Relaxed point defects in Tl2TiO3 (Pnma)

Each is one defect in a periodic cell, named by the atoms that it adds and removes. Nearby atoms may have rearranged, and its site needn't be the most stable one. Unless it was free, the lattice is the bulk crystal's, which may come from another functional.

Tl in place of one O atom (O35Ti12Tl25, charge +2, atomic moments summing to 0.5 μB), loosely relaxed in r2SCAN:
72
Lattice="0 0 -9.7425 0 -11.383 0 -12.5588 0 0" pbc="T T T"
Ti -11.476 -10.34 -9.536
Ti -11.344 -6.644 -9.338
Ti -11.352 -2.795 -9.301
O -11.846 -4.721 -9.239
O -11.868 -0.818 -9.212
O -11.928 -8.551 -9.132
O -2.501 -8.536 -8.897
O -2.456 -0.832 -8.873
O -2.416 -4.716 -8.778
Tl -5.039 -8.523 -8.387
Tl -4.947 -4.694 -8.429
Tl -4.994 -0.867 -8.374
O -10.557 -6.65 -7.685
Tl -8.174 -2.847 -7.748
Tl -8.373 -10.381 -7.627
O -10.636 -2.75 -7.621
Tl -8.143 -6.558 -7.499
Tl -1.932 -10.361 -7.177
Tl -1.968 -6.675 -7.173
Tl -1.942 -2.744 -7.157
O -4.26 -10.368 -6.869
O -4.312 -6.611 -6.917
O -4.308 -2.788 -6.911
Tl -11.365 -0.515 -6.591
Tl -11.635 -4.872 -6.458
Tl -11.217 -8.5 -6.23
O -8.591 -0.92 -6.001
O -8.692 -8.575 -5.93
O -8.675 -4.597 -5.893
O -5.575 -8.496 -5.267
O -5.553 -4.693 -5.264
O -5.538 -0.888 -5.269
Ti -5.022 -10.376 -5.205
Ti -5.054 -6.595 -5.25
Ti -5.036 -2.795 -5.235
Tl -10.027 -2.763 -4.83
Ti -7.479 -8.504 -4.612
O -6.988 -6.598 -4.611
Ti -7.442 -4.708 -4.59
Ti -7.433 -0.869 -4.624
O -6.924 -10.387 -4.46
O -6.94 -2.783 -4.505
O -3.819 -6.592 -3.962
O -3.775 -2.798 -3.973
O -3.801 -10.373 -3.914
Tl -1.329 -6.569 -3.55
Tl -1.311 -10.38 -3.518
Tl -1.295 -2.826 -3.529
O -8.381 -0.925 -3.056
O -8.268 -8.458 -2.963
O -8.294 -4.694 -2.972
Tl -10.633 -8.429 -2.675
Tl -10.706 -4.779 -2.392
Tl -10.758 -0.837 -2.444
Tl -4.394 -8.467 -2.3
Tl -4.349 -4.689 -2.318
Tl -4.37 -0.911 -2.307
O -2.005 -8.421 -2.03
O -1.947 -4.693 -1.956
O -1.989 -0.976 -2.014
Tl -7.558 -10.397 -1.546
Tl -7.542 -2.768 -1.537
Tl -7.545 -6.591 -1.436
O -10.142 -10.283 -0.928
O -10.103 -6.692 -0.856
O -10.103 -2.775 -0.814
O -0.616 -10.374 -0.642
Ti -1.242 -8.465 -0.392
O -0.629 -6.619 -0.378
Ti -1.214 -0.922 -0.383
Ti -1.183 -4.706 -0.312
O -0.635 -2.786 -0.329

Tl in place of one O atom (O35Ti12Tl25, charge -2, atomic moments summing to 0.5 μB), loosely relaxed in r2SCAN:
72
Lattice="0 0 -9.7425 0 -11.383 0 -12.5588 0 0" pbc="T T T"
O -11.843 -8.601 -9.416
Ti -11.368 -6.675 -9.349
O -11.915 -4.779 -9.333
Ti -11.417 -2.886 -9.337
O -12.032 -1.012 -9.103
Ti -11.582 -10.491 -8.971
O -2.498 -8.574 -8.861
O -2.492 -4.785 -8.797
O -2.58 -0.989 -8.824
Tl -5.014 -4.739 -8.553
Tl -5.051 -8.644 -8.489
Tl -5.085 -0.892 -8.414
O -10.622 -2.944 -7.697
O -10.729 -6.698 -7.649
Tl -8.202 -2.735 -7.619
Tl -8.288 -6.702 -7.464
Tl -8.228 -10.279 -7.39
O -10.945 -10.344 -7.299
Tl -2.007 -6.705 -7.174
Tl -1.96 -2.86 -7.166
Tl -1.954 -10.461 -7.14
O -4.45 -6.675 -7.047
O -4.372 -2.83 -6.983
O -4.37 -10.408 -6.845
Tl -11.255 -4.754 -6.16
Tl -11.253 -1.09 -6.069
O -8.754 -0.875 -5.953
O -8.809 -4.767 -5.916
Tl -11.331 -8.413 -5.85
O -8.895 -8.496 -5.616
Ti -5.043 -6.627 -5.327
Ti -5.058 -2.837 -5.301
O -5.525 -4.731 -5.215
O -5.539 -0.927 -5.163
Ti -5.053 -10.414 -5.146
O -5.527 -8.522 -5.111
O -7.013 -2.849 -4.856
O -6.991 -6.607 -4.806
Ti -7.513 -4.728 -4.674
Ti -7.508 -0.96 -4.654
O -6.99 -10.417 -4.468
Ti -7.474 -8.475 -4.514
O -3.652 -6.565 -4.197
O -3.754 -2.861 -4.061
O -3.758 -10.429 -3.912
Tl -1.271 -10.502 -3.525
Tl -1.165 -6.644 -3.531
Tl -1.233 -2.88 -3.522
O -8.282 -1.202 -3.078
O -8.204 -4.746 -3.003
O -7.969 -8.285 -2.799
Tl -10.703 -1.057 -2.666
Tl -10.592 -4.813 -2.583
Tl -4.356 -4.759 -2.451
Tl -10.4 -8.814 -2.299
Tl -4.246 -8.299 -2.298
Tl -4.338 -1.07 -2.297
O -1.847 -8.59 -2.055
O -1.943 -4.785 -1.999
O -1.942 -0.997 -2.003
Tl -6.718 -10.225 -1.605
Tl -7.528 -6.437 -1.272
Tl -7.596 -2.681 -1.27
O -10.211 -2.879 -0.908
O -10.037 -6.62 -0.794
Ti -1.195 -8.591 -0.356
Tl -9.122 -11.233 -0.33
O -0.754 -10.498 -0.312
O -0.707 -6.685 -0.327
Ti -1.229 -4.786 -0.326
O -0.739 -2.882 -0.339
Ti -1.274 -0.988 -0.297
